Relaxed structures: P42/nmc ZrO2(101) on I41/amd YVO4(100)

2 cells of ZrO2(101) on 1 of YVO4(100), with [10-1] along [001]; the film is strained by −0.6% and −1.2% in the plane and +1.7% along its normal. The learned potential PET-MAD placed the film on the substrate, for up to three pairs of terminations. DFT then relaxed up to 6 Å on each side of the interface, with the rest of the substrate held and the rest of the film rigid, and the same atoms of each slab alone.

The strained slab of P42/nmc ZrO2(101) alone (56 O and 28 Zr atoms), relaxed in r2SCAN+rVV10:
84
Lattice="6.2837 0 0 0 7.1039 0 0 0 33.6" pbc="T T F"
O 0.757 2.048 6.983
O 0.755 5.598 6.981
O 4.211 0.305 7.168
O 4.212 3.856 7.168
Zr 5.152 2.079 7.824
Zr 5.152 5.63 7.823
Zr 1.929 0.341 7.913
Zr 1.926 3.892 7.911
O 2.822 2.09 8.506
O 2.82 5.643 8.505
O 0.052 0.287 8.75
O 0.052 3.839 8.752
O 4.939 2.07 9.92
O 4.938 5.622 9.919
O 2.17 0.311 10.17
O 2.169 3.863 10.17
Zr 6.182 0.305 10.811
Zr 3.058 2.087 10.799
Zr 6.182 3.857 10.812
Zr 3.058 5.639 10.799
O 0.762 2.08 11.42
O 0.762 5.632 11.42
O 4.297 0.301 11.694
O 4.297 3.853 11.694
O 2.859 2.084 12.89
O 2.859 5.636 12.89
O 0.152 0.3 13.205
O 0.152 3.852 13.205
Zr 4.154 0.304 13.77
Zr 0.997 2.076 13.825
Zr 4.154 3.856 13.77
Zr 0.997 5.628 13.825
O 4.988 2.082 14.402
O 4.988 5.633 14.402
O 2.29 0.301 14.705
O 2.29 3.853 14.705
O 0.827 2.084 15.898
O 0.827 5.636 15.898
O 4.404 0.3 16.212
O 4.404 3.852 16.212
Zr 2.122 0.304 16.777
Zr 5.249 2.076 16.833
Zr 2.122 3.856 16.777
Zr 5.249 5.628 16.833
O 2.956 2.082 17.41
O 2.956 5.633 17.41
O 0.258 0.301 17.712
O 0.258 3.853 17.712
O 5.079 2.084 18.905
O 5.079 5.636 18.905
O 2.372 0.3 19.219
O 2.372 3.852 19.219
Zr 0.09 0.304 19.785
Zr 3.217 2.076 19.84
Zr 0.09 3.856 19.785
Zr 3.217 5.628 19.84
O 0.924 2.082 20.417
O 0.924 5.633 20.417
O 4.509 0.301 20.719
O 4.509 3.853 20.719
O 3.068 2.078 21.908
O 3.068 5.629 21.908
O 0.327 0.303 22.197
O 0.327 3.855 22.197
Zr 4.315 0.302 22.811
Zr 1.194 2.079 22.792
Zr 4.315 3.854 22.811
Zr 1.194 5.631 22.792
O 5.189 2.079 23.438
O 5.189 5.631 23.438
O 2.441 0.301 23.693
O 2.441 3.853 23.693
O 1.028 2.076 24.848
O 1.028 5.628 24.848
O 4.564 0.302 25.107
O 4.564 3.854 25.107
Zr 5.453 2.082 25.699
Zr 5.453 5.634 25.699
Zr 2.225 0.3 25.788
Zr 2.225 3.852 25.788
O 3.159 2.078 26.443
O 3.159 5.63 26.443
O 0.334 0.298 26.636
O 0.334 3.85 26.636
